Crystal record: RbNa2OCl (P4/mbm)

This crystal was modelled from RbK2OCl (P4/mbm; itself a constructed crystal) by replacing K by Na.

How was it computed?
We optimised the atoms and lattice with plane-wave HSE06 in VASP, keeping the symmetry. We then ran the hybrid RS-DDH (VASP) on the result. For comparison we relaxed it with r2SCAN (VASP).

Computing times, on virtual CPUs of a shared Intel Xeon server
Method | k-points | One run
HSE06 (VASP) | 3×3×3 | 6.5 min on 8 CPUs
r2SCAN (VASP) | 4×4×5 | 3.6 min on 1 CPU
RS-DDH (VASP) | 2×2×3 | 2.9 min on 2 CPUs
HSE06+BSE (VASP) | 4×4×5 | 24 min on 16 CPUs
One run is the wall time to compute the 10-atom cell from scratch, at fixed geometry with those k-points, plus any analysis of its bands, orbitals and charges, which differs between methods. One run of RS-DDH (VASP) leaves out the run for its permittivity. Semilocal runs correct the energies, forces and stresses of HSE06 (VASP) for a coarse k-mesh, and a single run's time leaves them out. The time of a method with +BSE in its name includes its semilocal bands and screening, but not the run whose gap it borrows.

A machine-learned potential finds that this structure, once disturbed, distorts and gains at least 22 meV per atom. Optical values are for the mean permittivity over polarisations, from direct transitions, broadened by 0.1 eV or more, and lack excitons, local fields and phonons. They have a k-mesh of their own (6×6×8), which can leave them a few per cent off. For RS-DDH they come from the transitions of r2SCAN, all moved by the difference between the direct gaps, which can jump by a few tenths of an eV where that gap changes its k-point or its bands. For HSE06 they come from its own bands, often on a coarser mesh. The onset of absorption is not the band gap. In tests on known crystals, it was typically 23% too low in PBEsol and 8% too low in r2SCAN, but 9% too high with the hybrid HSE06. RS-DDH is a range-separated dielectric-dependent hybrid on PBE, with a quarter of exact exchange within the Thomas-Fermi range and a share 1/ε∞ beyond it. By the cell's electronic permittivity in PBEsol, 1/ε∞ is 32.9%. The HSE06 k-mesh is coarse, which can put its gap about 0.05 eV off.

What does the calculation predict?
Band gap (eV): HSE06 gives 2.47, r2SCAN gives 1.58, RS-DDH gives 3.76
Formation energy (eV/atom): HSE06 gives −1.421, r2SCAN gives −1.577
Volume per atom (Å³): HSE06 gives 23.34, r2SCAN gives 22.91
Onset of strong absorption (10 per μm), in eV: HSE06 gives 4.85, r2SCAN gives 4.07, RS-DDH gives 5.30

In HSE06 the gap is direct; the valence edge is mainly O p; the conduction edge is mainly Na s. LDA in the program Quantum ESPRESSO disagrees on the volume per atom, giving 21.18 Å³. Excitons were added by the Bethe-Salpeter equation (HSE06+BSE, in VASP), on r2SCAN bands moved rigidly to the gap of HSE06. In tests, such excitons' binding energies lay 10 to 90% above those of published calculations. The ions are held still. In a polar crystal their screening weakens the real binding, at times severalfold if it is well under 1 eV. In HSE06+BSE, the lowest direct exciton's binding energy is 0.84 eV. The binding energy counts from the smallest direct gap, and that exciton is dark or weak.

What is known of its stability?
At 0 K, PBEsol in the program VASP finds it unstable, with imaginary vibration at the zone centre (down to 83i cm⁻¹). The machine-learned potential MACE-MPA-0+D3(BJ) relaxes the crystal into a higher symmetry, or very nearly so.

Where are the atoms?
The crystal is tetragonal (P4/mbm). Its primitive cell in POSCAR format:
RbNa2OCl
1.0
6.4376 0 0
0 6.4376 0
0 0 5.6309
O Cl Na Rb
2 2 4 2
Direct
0 0 0.5
0.5 0.5 0.5
0 0.5 0
0.5 0 0
0.2284 0.7284 0.5
0.7716 0.2716 0.5
0.2716 0.2284 0.5
0.7284 0.7716 0.5
0 0 0
0.5 0.5 0